Relaxed structures from a DFT study of interstitial F in amorphous In-Ga oxide (In:Ga = 2:1)

They can include metastable forms and reference structures, such as a clean host or a free molecule. Learned potentials proposed many of the starting structures, and made any amorphous part.

A periodic cell (FGa24In48O108, charge -1), relaxed in r2SCAN:
181
Lattice="13.109 0 0 0 13.109 0 0 0 13.109" pbc="T T T"
In 3.844 10.268 0.03
O 6.369 0.918 0.116
In 10.483 1.094 0.169
O 1.747 9.893 0.236
In 4.319 0.962 0.421
In 0.367 11.441 0.46
O 8.925 12.687 0.522
O 4.239 3.056 0.72
O 8.766 2.2 0.79
O 7.011 4.277 0.769
Ga 10.695 9.404 0.824
O 3.669 12.157 0.835
O 0.687 5.094 0.895
O 10.687 4.67 1.019
In 4.212 7.055 0.964
O 11.35 7.631 0.985
O 1.109 2.271 1.133
In 7.062 9.665 1.118
O 4.95 9.108 1.286
In 12.467 3.763 1.649
In 2.488 4.112 1.694
In 0.395 7.111 1.697
O 9.25 10.134 1.723
O 12.013 10.373 1.703
In 8.883 3.986 1.813
F 6.209 6.82 1.804
In 7.465 0.509 1.863
Ga 5.62 3.875 1.993
O 6.465 11.616 1.956
O 8.753 6.112 2.091
O 2.51 7 2.069
O 11.316 0.694 2.203
In 10.259 11.987 2.235
O 1.062 12.442 2.157
Ga 10.537 6.596 2.309
Ga 2.861 12.415 2.479
O 4.214 4.937 2.596
O 3.678 0.951 2.72
In 0.245 1.165 2.755
O 6.265 2.332 2.947
O 12.119 5.817 2.949
O 7.455 8.666 3.053
O 0.687 8.556 3.153
Ga 7.435 6.81 3.297
O 8.849 0.22 3.418
O 11.991 2.9 3.445
O 1.388 3.643 3.384
O 6.477 5.057 3.528
O 10.3 8.072 3.457
O 3.409 11.087 3.637
O 9.153 3.402 3.722
Ga 9.062 9.603 3.676
In 5.608 10.894 3.686
In 12.403 9.889 3.766
In 2.469 7.767 3.959
O 10.57 10.895 4.055
In 10.342 1.756 4.185
In 4.888 1.347 4.39
O 7.703 10.797 4.385
Ga 4.723 5.42 4.495
O 1.013 1.063 4.643
In 7.341 3.562 4.66
In 12.497 4.619 4.685
O 4.314 7.21 4.773
O 0.556 11.345 4.798
Ga 2.001 2.72 4.878
O 5.805 12.696 4.916
O 8.007 6.778 5.046
O 3.331 4.339 5.211
O 1.268 6.47 5.163
Ga 2.306 10.888 5.158
In 7.997 12.617 5.328
O 11.42 0.53 5.497
In 10.134 7.419 5.466
O 12.015 8.843 5.632
O 2.431 9.085 5.647
O 5.276 9.908 5.557
O 9.28 9.285 5.719
O 3.389 1.855 5.841
Ga 0.025 12.9 5.792
O 8.869 1.385 5.905
O 6.112 2.382 5.858
O 11.455 5.927 5.931
O 0.854 3.738 6.043
O 11.178 3.264 6.061
O 5.664 5.196 6.147
In 7.311 9.549 6.16
O 8.171 4.342 6.41
Ga 1.957 5.244 6.369
In 0.611 8.043 6.514
In 10.954 10.457 6.538
O 2.984 11.967 6.452
In 4.373 8.323 6.649
Ga 7.258 6.063 6.693
In 5.036 11.778 6.889
Ga 10.237 0.536 7.031
In 4.481 3.498 6.999
O 7.073 11.477 7.042
O 9.554 11.925 6.982
In 10.113 4.727 7.102
O 6.489 7.919 7.229
O 12.377 11.858 7.223
O 0.762 0.895 7.277
In 12.632 2.595 7.339
O 9.186 6.831 7.331
In 7.669 2.466 7.458
In 2.818 0.634 7.658
O 3.179 5.029 7.726
O 0.965 6.398 7.8
O 0.803 9.58 7.874
O 4.864 0.422 8.056
O 10.753 9.266 8.295
O 4.531 10.282 8.335
O 8.587 0.762 8.401
O 11.288 1.26 8.396
O 3.34 7.92 8.423
O 5.966 3.142 8.555
O 3.084 2.44 8.747
O 9.122 3.498 8.686
O 7.034 5.858 8.719
Ga 10.234 7.554 8.751
In 8.196 11.81 8.785
O 0.221 3.79 8.877
O 10.785 5.629 8.939
In 2.548 10.036 8.926
Ga 2.711 6.286 8.957
Ga 7.128 7.803 9.037
In 13.002 12.925 8.981
O 7.578 9.768 9.289
O 2.073 12.233 9.262
In 12.84 5.744 9.425
In 12.532 9.57 9.425
Ga 1.596 2.876 9.688
Ga 6.017 4.601 9.771
In 5.465 1.221 9.907
In 9.658 1.833 9.899
O 8.798 7.556 9.985
O 11.886 7.644 9.989
In 9.023 5.167 10.092
O 6.447 12.342 10.056
O 0.609 1.39 10.211
O 4.354 5.543 10.165
In 5.624 10.4 10.19
O 12.136 11.453 10.158
O 5.819 8.23 10.298
O 1.606 6.123 10.429
O 1.25 9.459 10.491
O 9.155 11.469 10.775
O 7.672 1.387 10.868
Ga 2.699 12.508 11.013
O 5.475 3.077 11.072
Ga 4.699 7.112 11.146
O 3.752 10.912 11.135
O 10.677 0.68 11.224
O 7.287 4.867 11.181
In 8.563 9.388 11.259
Ga 10.863 11.945 11.348
O 3.902 0.769 11.388
O 9.615 3.394 11.361
O 1.83 3.481 11.477
O 12.374 5.22 11.562
In 3.887 4.026 11.87
In 7.536 12.582 11.944
O 9.74 5.947 12.018
In 11.408 7.256 11.982
Ga 1.669 8.608 12
O 3.469 8.129 12.106
O 10.624 9.339 12.081
Ga 1.163 5.458 12.165
O 6.818 10.561 12.181
In 0.636 1.705 12.268
In 7.384 2.866 12.263
Ga 10.906 4.281 12.293
O 1.349 12.802 12.254
O 5.486 6.318 12.588
O 0.506 7.347 12.642
O 11.91 2.66 12.91
In 7.58 6.248 12.921
O 2.935 5.431 12.991
O 8.039 8.242 12.962
O 11.573 12.174 13.033

A periodic cell (FGa24In48O108, charge -1), relaxed in HSE06:
181
Lattice="13.109 0 0 0 13.109 0 0 0 13.109" pbc="T T T"
In 3.828 10.287 0.04
O 6.393 0.899 0.122
In 10.491 1.084 0.168
O 1.742 9.92 0.216
In 4.349 0.957 0.401
In 0.38 11.472 0.465
O 8.944 12.69 0.532
O 4.249 3.037 0.7
O 8.781 2.21 0.759
O 7.021 4.278 0.775
Ga 10.716 9.407 0.836
O 3.687 12.174 0.838
O 0.709 5.085 0.909
In 4.209 7.083 0.945
O 10.696 4.649 1.004
O 11.359 7.629 1.004
O 1.09 2.266 1.101
In 7.062 9.662 1.122
O 4.957 9.116 1.24
In 12.475 3.76 1.63
In 2.507 4.07 1.681
In 0.407 7.085 1.707
O 9.266 10.134 1.722
O 12.021 10.401 1.705
In 8.9 3.981 1.799
In 7.477 0.487 1.86
F 6.168 6.811 1.855
Ga 5.631 3.862 2.003
O 6.477 11.605 1.984
O 8.771 6.089 2.134
O 2.531 7.024 2.069
O 1.089 12.474 2.146
O 11.33 0.675 2.199
In 10.268 11.977 2.241
Ga 10.545 6.606 2.336
Ga 2.884 12.438 2.479
O 4.21 4.869 2.628
O 3.712 0.955 2.734
In 0.268 1.188 2.748
O 6.282 2.319 2.946
O 12.116 5.792 2.951
O 7.479 8.662 3.034
O 0.67 8.54 3.143
O 1.417 3.555 3.346
Ga 7.436 6.808 3.306
O 8.85 0.197 3.413
O 11.973 2.894 3.419
O 10.295 8.068 3.481
O 6.475 5.046 3.559
O 3.431 11.115 3.64
O 9.15 3.351 3.692
Ga 9.066 9.603 3.672
In 5.617 10.931 3.721
In 12.415 9.893 3.774
In 2.457 7.773 3.959
O 10.577 10.883 4.044
In 10.336 1.712 4.146
In 4.9 1.353 4.403
O 7.703 10.788 4.402
Ga 4.712 5.412 4.502
O 0.993 1.067 4.644
In 7.36 3.54 4.64
In 12.401 4.573 4.692
O 4.3 7.207 4.756
O 0.572 11.352 4.787
Ga 1.995 2.722 4.883
O 5.824 12.713 4.945
O 7.973 6.816 5.066
O 3.304 4.354 5.23
O 1.284 6.519 5.196
Ga 2.323 10.91 5.154
In 8.002 12.602 5.341
O 11.404 0.537 5.487
In 10.106 7.436 5.484
O 12.028 8.862 5.64
O 2.437 9.107 5.627
O 5.283 9.911 5.573
O 9.282 9.301 5.736
O 3.392 1.87 5.836
O 6.102 2.419 5.85
Ga 0.013 12.907 5.775
O 8.85 1.37 5.896
O 11.381 5.909 5.889
O 0.812 3.756 6.006
O 11.163 3.265 6.095
O 5.62 5.234 6.18
In 7.313 9.544 6.167
O 8.153 4.349 6.39
Ga 1.927 5.247 6.36
O 3.014 11.982 6.447
In 0.627 8.078 6.522
In 4.38 8.3 6.612
In 10.957 10.454 6.562
Ga 7.235 6.065 6.698
In 5.047 11.773 6.928
Ga 10.227 0.545 7.021
In 4.461 3.528 7.006
O 9.56 11.927 7.001
In 10.084 4.734 7.109
O 7.079 11.465 7.053
O 6.484 7.935 7.241
O 12.379 11.866 7.2
O 0.76 0.901 7.271
In 12.627 2.592 7.344
O 9.182 6.835 7.342
In 7.651 2.478 7.447
In 2.824 0.641 7.646
O 3.119 5.02 7.739
O 0.923 6.427 7.815
O 0.81 9.595 7.89
O 4.86 0.416 8.081
O 10.79 9.24 8.294
O 8.563 0.773 8.396
O 11.277 1.257 8.385
O 3.327 7.922 8.368
O 4.526 10.309 8.38
O 5.953 3.153 8.546
O 3.053 2.438 8.72
O 9.098 3.506 8.673
O 7.03 5.866 8.725
Ga 10.228 7.55 8.765
In 8.194 11.814 8.791
O 0.21 3.796 8.865
O 10.777 5.633 8.941
Ga 2.665 6.312 8.931
In 2.552 10.039 8.924
Ga 7.121 7.81 9.048
In 13.015 12.915 8.958
O 7.578 9.773 9.317
O 2.078 12.234 9.264
In 12.828 5.741 9.44
In 12.546 9.549 9.441
Ga 1.578 2.871 9.672
Ga 6.016 4.602 9.77
In 5.489 1.21 9.916
In 9.643 1.838 9.88
O 8.792 7.563 9.991
O 11.88 7.638 10.019
In 9.024 5.165 10.095
O 12.138 11.448 10.125
O 6.467 12.338 10.07
O 0.582 1.39 10.196
O 4.363 5.536 10.175
In 5.636 10.405 10.212
O 5.8 8.236 10.294
O 1.6 6.114 10.426
O 1.268 9.434 10.482
O 9.174 11.463 10.767
O 7.667 1.391 10.875
Ga 2.716 12.51 11.008
O 5.478 3.072 11.07
Ga 4.698 7.105 11.148
O 10.631 0.686 11.221
O 7.292 4.858 11.181
O 3.773 10.921 11.16
O 9.635 3.407 11.319
In 8.567 9.39 11.275
Ga 10.879 11.966 11.319
O 3.928 0.759 11.381
O 1.836 3.462 11.457
O 12.379 5.222 11.576
In 3.876 4.005 11.85
In 7.572 12.583 11.941
O 9.734 5.942 12.02
In 11.396 7.244 12.003
Ga 1.669 8.609 12.009
O 3.458 8.112 12.105
O 10.614 9.31 12.102
In 0.633 1.702 12.246
Ga 1.173 5.469 12.173
O 6.863 10.574 12.192
O 1.367 12.816 12.245
In 7.383 2.865 12.264
Ga 10.912 4.265 12.284
O 5.494 6.342 12.599
O 0.515 7.344 12.66
O 11.909 2.645 12.898
In 7.575 6.243 12.9
O 2.944 5.402 12.988
O 8.011 8.232 12.958
O 11.607 12.188 12.992

A periodic cell (Ga24In48O108), relaxed in r2SCAN:
180
Lattice="13.109 0 0 0 13.109 0 0 0 13.109" pbc="T T T"
In 3.738 10.217 0.048
O 6.351 0.878 0.127
In 10.469 1.061 0.123
O 1.655 9.816 0.243
In 0.321 11.38 0.403
In 4.307 0.905 0.511
O 8.919 12.601 0.49
O 8.755 2.111 0.768
O 4.248 3.024 0.811
O 7.061 4.233 0.824
Ga 10.584 9.301 0.813
O 3.558 12.123 0.825
O 0.708 5.113 0.863
O 10.785 4.628 1.044
O 11.324 7.585 0.999
O 0.977 2.069 1.086
In 7.045 9.661 1.091
O 4.87 9.374 1.539
In 12.613 3.65 1.593
In 0.408 7.128 1.642
In 2.623 4.574 1.746
In 4.692 7.233 1.656
O 11.913 10.323 1.663
In 8.976 3.886 1.768
O 9.177 10.008 1.825
In 7.463 0.412 1.855
Ga 5.653 3.753 1.966
O 6.476 11.588 1.958
O 8.781 5.987 2.127
O 2.618 6.877 2.066
In 10.277 11.926 2.121
O 11.262 0.672 2.208
O 0.973 12.271 2.193
Ga 10.57 6.498 2.308
O 6.631 7.774 2.381
Ga 2.786 12.341 2.489
O 4.486 5.091 2.573
In 0.219 1.047 2.736
O 3.702 0.825 2.756
O 6.275 2.251 2.975
O 12.177 5.877 2.98
O 0.762 8.586 3.053
O 1.535 3.638 3.23
O 8.841 0.045 3.413
O 12.053 2.881 3.42
Ga 7.517 6.599 3.42
O 10.045 7.93 3.483
In 5.483 10.78 3.597
O 3.35 11.024 3.644
O 9.227 3.306 3.676
O 6.582 4.986 3.71
In 12.565 10.001 3.705
Ga 9.317 9.664 3.771
In 2.414 7.682 3.981
O 10.686 10.948 4.024
In 10.392 1.663 4.129
O 7.635 10.394 4.189
In 4.885 1.229 4.445
O 1.036 1.064 4.599
In 7.44 3.315 4.631
Ga 4.801 5.4 4.608
In 12.451 4.599 4.662
O 4.334 7.199 4.673
Ga 2.038 2.748 4.789
O 0.618 11.363 4.834
O 5.863 12.564 4.876
O 7.786 7.122 5.145
O 3.349 4.348 5.222
O 1.241 6.42 5.16
Ga 2.339 10.829 5.207
In 8.024 12.379 5.259
O 11.442 0.532 5.506
In 10.216 7.476 5.538
O 12.065 8.866 5.523
O 5.253 9.805 5.525
O 2.41 9.02 5.651
O 9.374 9.353 5.745
O 8.785 1.337 5.83
O 3.371 1.838 5.826
Ga 0.062 12.928 5.79
O 6.057 2.388 5.869
O 11.389 5.88 5.904
O 11.138 3.24 6.04
O 0.837 3.704 5.956
In 7.304 9.243 6.016
O 8.119 4.373 6.338
O 5.549 5.315 6.338
Ga 1.842 5.228 6.468
In 0.594 8.025 6.527
O 3.061 11.906 6.464
In 4.364 8.224 6.632
In 11.041 10.461 6.571
Ga 7.221 6.051 6.776
O 7.139 11.24 6.941
In 5.107 11.644 6.903
O 9.569 11.914 6.901
Ga 10.165 0.555 6.99
In 4.431 3.485 7.024
In 10.062 4.684 7.094
O 12.431 11.853 7.205
O 0.795 0.884 7.266
In 12.611 2.548 7.278
O 9.161 6.817 7.307
O 6.431 7.87 7.358
In 7.597 2.421 7.454
In 2.862 0.572 7.636
O 0.788 6.336 7.714
O 3.055 4.915 7.829
O 0.783 9.576 7.87
O 4.931 0.357 8.002
O 10.802 9.18 8.247
O 3.263 7.827 8.344
O 8.537 0.704 8.366
O 11.246 1.239 8.353
O 4.536 10.199 8.376
O 5.925 3.135 8.578
O 9.045 3.456 8.659
In 8.144 11.733 8.73
O 3.118 2.336 8.796
O 0.227 3.738 8.808
O 7.07 5.799 8.799
Ga 10.218 7.498 8.761
O 10.737 5.574 8.941
In 2.543 9.999 8.913
In 13.007 12.879 8.959
Ga 2.914 6.208 9.11
Ga 7.066 7.758 9.152
O 2.099 12.208 9.249
In 12.832 5.687 9.392
O 7.528 9.711 9.358
In 12.54 9.504 9.45
Ga 1.569 2.801 9.632
Ga 5.997 4.574 9.84
In 5.434 1.176 9.893
In 9.623 1.799 9.863
O 8.801 7.521 10.008
O 11.867 7.587 9.986
O 6.416 12.279 10.042
In 8.971 5.134 10.106
O 12.116 11.404 10.13
O 0.559 1.339 10.166
O 4.399 5.574 10.311
In 5.593 10.31 10.257
O 1.598 6.103 10.391
O 5.805 8.118 10.476
O 1.265 9.416 10.483
O 9.139 11.442 10.733
O 7.645 1.36 10.859
Ga 2.704 12.492 11.013
O 5.473 3.047 11.087
O 10.654 0.648 11.182
In 8.585 9.373 11.249
O 3.751 10.916 11.169
O 9.583 3.38 11.346
O 7.243 4.899 11.279
Ga 10.845 11.916 11.311
O 3.867 0.795 11.433
O 1.748 3.395 11.435
O 12.376 5.178 11.532
Ga 4.73 7.032 11.511
In 3.778 3.753 11.904
In 7.51 12.551 11.909
In 11.428 7.213 11.978
Ga 1.683 8.544 11.983
Ga 1.185 5.402 12.112
O 9.748 5.91 12.056
O 10.648 9.323 12.073
In 0.562 1.606 12.216
O 3.485 8.202 12.171
O 6.814 10.52 12.2
O 1.293 12.716 12.191
In 7.369 2.839 12.27
Ga 10.918 4.239 12.282
O 0.49 7.307 12.609
O 11.868 2.629 12.849
O 2.98 5.367 12.845
In 7.72 6.263 12.987
O 5.628 6.553 13.03
O 8.191 8.277 13.015
O 11.548 12.178 13.012
